Relaxed point defects in SrLa2Cu2O6 (I4/mmm)

Each is one defect in a periodic cell, named by the atoms that it adds and removes. Nearby atoms may have rearranged, and its site needn't be the most stable one. Unless it was free, the lattice is the bulk crystal's, which may come from another functional.

One interstitial O atom (Cu4La4O13Sr2), relaxed in r2SCAN with the lattice free:
23
Lattice="-1.9408 -1.9261 -10.0812 -1.9135 5.7803 10.0753 7.7486 7.7191 20.1624" pbc="T T T"
La -0.047 0.043 -3.587
Cu -1.952 2.019 -1.892
Sr -0.009 0.071 -0.011
O -1.862 2.072 -0.014
O 0.072 1.981 1.923
Cu 1.943 1.979 1.896
O -1.897 3.967 1.997
La 0.08 3.896 3.583
O 1.935 2.281 4.222
O -0.121 3.922 6.049
O 1.975 3.963 8.056
O -0.012 5.932 8.13
Cu 3.84 3.948 8.163
Sr 1.943 5.862 10.067
O 3.865 5.777 11.872
O 1.9 7.752 11.965
La 5.771 5.825 13.646
O 3.87 7.665 14.085
O 2.229 9.721 15.912
La 3.844 7.866 16.551
O 5.774 7.745 18.25
O 3.799 9.71 18.344
Cu 5.834 9.7 22.027
